Relaxed point defects in FePtP6 (P2/c)

Each is one defect in a periodic cell, named by the atoms that it adds and removes. Nearby atoms may have rearranged, and its site needn't be the most stable one. Unless it was free, the lattice is the bulk crystal's, which may come from another functional.

One interstitial He atom (Fe4HeP24Pt4), relaxed in r2SCAN with the lattice free:
33
Lattice="-14.9312 0 -0.0834 14.9312 5.6768 0.0834 14.9187 0 -5.5986" pbc="T T T"
Fe 12.707 1.517 -5.26
P 7.344 1.801 -5.325
P 15.172 4.665 -5.331
P 20.524 4.808 -5.321
P 16.689 2.075 -5.228
Pt 24.819 4.328 -5.189
P 10.699 2.135 -4.623
P 12.194 5.028 -4.559
P 4.281 2.135 -3.833
P 17.717 5.028 -3.814
Fe 2.273 1.517 -3.196
Pt 5.092 4.328 -3.183
P 7.636 1.801 -3.131
P 13.222 2.075 -3.145
P 9.387 4.808 -3.051
P 14.739 4.665 -3.041
P 5.54 0.931 -2.582
P 0.248 1.08 -2.574
P 1.77 3.668 -2.47
P 7.342 3.849 -2.539
Pt 9.911 1.417 -2.423
Fe 12.708 4.23 -2.418
P -2.722 0.714 -1.799
P 10.698 3.62 -1.802
He -7.435 0.143 -1.47
P 2.783 0.714 -1.058
P 4.294 3.62 -0.972
Pt -9.85 1.417 -0.434
P -1.709 3.668 -0.387
Fe 2.284 4.23 -0.356
P -5.479 0.931 -0.275
P -0.186 1.08 -0.283
P 7.651 3.849 -0.235
